Relaxed surfaces of Ba2Ga3Ge (P-6m2)

Miller indices refer to the conventional cell with roughly a = 4.4 Å, c = 10.2 Å. A slab's termination, or an adsorbate's site, needn't be the most stable one. Unless it was free, the lattice is the bulk crystal's, which may come from another functional.

A (10-12) slab (10 Ba, 15 Ga and 5 Ge atoms), relaxed in r2SCAN+rVV10 with the first 6 atoms held:
30
Lattice="4.3473 0 0 0 12.6924 0 0 0 28.9334" pbc="T T F"
Ga 0 1.135 13.962
Ga 2.174 7.481 13.962
Ba 2.174 3.952 14.479
Ba 0 10.266 14.455
Ge 2.174 0.39 14.972
Ga 0 6.737 14.972
Ga 0 5.935 8.08
Ba 2.174 8.592 8.217
Ga 2.174 12.209 8.201
Ba 0 2.222 8.3
Ga 0 11.277 8.867
Ge 2.174 4.919 8.966
Ga 2.174 3.204 10.829
Ga 0 9.689 10.863
Ba 0 6.172 11.46
Ba 2.174 12.522 11.499
Ga 2.174 8.964 11.903
Ge 0 2.683 12.005
Ga 2.174 11.485 16.904
Ga 0 5.239 17.027
Ba 2.174 8.027 17.434
Ba 0 1.668 17.452
Ga 2.174 4.512 18.06
Ge 0 10.966 18.072
Ga 0 9.214 19.91
Ga 2.174 2.988 20.093
Ba 2.174 11.997 20.636
Ba 0 5.75 20.715
Ga 0 2.065 20.752
Ge 2.174 8.407 20.871

A (20-23) slab (14 Ba, 21 Ga and 7 Ge atoms), relaxed in r2SCAN+rVV10 with the first 15 atoms held:
42
Lattice="4.3473 0 0 2.1736 23.349 0 0 0 27.6073" pbc="T T F"
Ga 4.347 19.1 12.019
Ba 2.174 21.925 12.146
Ge 2.174 1.436 12.293
Ga 2.174 12.807 12.843
Ba 4.347 15.667 12.99
Ga 2.174 18.493 13.117
Ga 4.347 6.515 13.666
Ba 2.174 9.34 13.794
Ge 4.347 12.2 13.941
Ga 2.174 0.222 14.49
Ba 4.347 3.082 14.637
Ga 2.174 5.907 14.765
Ga 2.174 17.278 15.314
Ba 4.347 20.104 15.441
Ge 2.174 22.964 15.588
Ga 2.174 4.327 8.102
Ba 4.347 6.914 8.075
Ba 2.174 0.625 8.772
Ga 2.174 21.207 8.95
Ge 4.347 3.331 9.018
Ba 2.174 17.636 9.51
Ga 4.347 14.988 9.725
Ga 4.347 20.384 9.769
Ga 2.174 8.412 10.294
Ba 4.347 11.278 10.39
Ge 2.174 13.972 10.61
Ga 4.347 2.109 11.224
Ba 2.174 4.938 11.414
Ga 4.347 7.785 11.458
Ga 4.347 10.822 16.099
Ba 2.174 13.613 16.392
Ga 4.347 16.692 16.458
Ga 2.174 4.712 17.034
Ge 2.174 10.11 17.114
Ba 4.347 7.497 17.312
Ga 2.174 21.714 17.742
Ga 4.347 3.9 17.834
Ba 2.174 1.143 18.048
Ga 4.347 15.597 18.712
Ge 4.347 21.021 18.773
Ba 2.174 18.516 18.997
Ga 2.174 15.097 19.477

A (10-13) slab (10 Ba, 15 Ga and 5 Ge atoms), relaxed in r2SCAN+rVV10 with the first 10 atoms held:
30
Lattice="4.3473 0 0 2.1736 15.2305 0 0 0 28.2033" pbc="T T F"
Ga 4.347 12.143 11.884
Ge 2.174 11.213 12.726
Ba 2.174 14.801 12.951
Ga 4.347 3.132 13.147
Ga 2.174 2.202 13.989
Ba 2.174 5.763 14.185
Ga 2.174 9.352 14.41
Ge 4.347 8.421 15.252
Ba 4.347 12.009 15.477
Ga 2.174 0.34 15.673
Ba 4.347 5.727 7.998
Ga 4.347 9.111 8.47
Ga 2.174 8.006 8.928
Ba 2.174 11.617 9.051
Ga 2.174 15.206 9.539
Ge 4.347 14.055 10.267
Ba 2.174 2.402 10.414
Ga 2.174 5.905 10.544
Ga 4.347 5.013 11.44
Ba 4.347 8.593 11.733
Ga 2.174 14.698 16.602
Ba 4.347 3.005 16.659
Ga 4.347 6.597 16.971
Ge 2.174 5.617 17.692
Ba 2.174 9.137 18.137
Ga 2.174 12.8 18.293
Ga 4.347 11.785 18.771
Ga 2.174 3.736 19.387
Ba 2.174 0.15 19.49
Ge 4.347 2.632 19.983

A (11-24) slab (14 Ba, 21 Ga and 7 Ge atoms), relaxed in r2SCAN+rVV10 with the first 18 atoms held:
42
Lattice="7.5297 0 0 0 13.4163 0 0 0 25.7585" pbc="T T F"
Ge 1.255 2.482 11.224
Ga 6.275 2.482 11.224
Ba 0 5.852 11.237
Ga 1.255 9.19 11.224
Ga 6.275 9.19 11.224
Ba 0 12.529 11.211
Ga 2.51 1.074 12.879
Ge 5.02 1.074 12.879
Ba 3.765 4.443 12.892
Ga 2.51 7.782 12.879
Ga 5.02 7.782 12.879
Ba 3.765 11.121 12.866
Ba 0 3.034 14.548
Ga 1.255 6.373 14.535
Ga 6.275 6.373 14.535
Ba 0 9.712 14.522
Ge 1.255 13.081 14.535
Ga 6.275 13.081 14.535
Ba 7.466 2.194 7.821
Ba 0.012 8.703 7.773
Ga 6.241 12.241 7.941
Ge 1.239 5.434 8.047
Ga 1.117 11.975 8.098
Ga 6.308 5.553 8.157
Ba 3.723 7.269 9.423
Ba 3.735 0.561 9.493
Ga 2.498 3.908 9.542
Ga 5.096 10.638 9.534
Ge 5.017 3.848 9.553
Ga 2.567 10.615 9.551
Ga 2.567 4.949 16.207
Ga 5.096 4.925 16.225
Ga 2.498 11.655 16.217
Ge 5.017 11.715 16.206
Ba 3.735 1.586 16.266
Ba 3.723 8.295 16.336
Ga 6.308 10.011 17.602
Ga 1.117 3.588 17.661
Ge 1.239 10.129 17.712
Ga 6.241 3.323 17.818
Ba 7.466 13.369 17.938
Ba 0.012 6.861 17.986
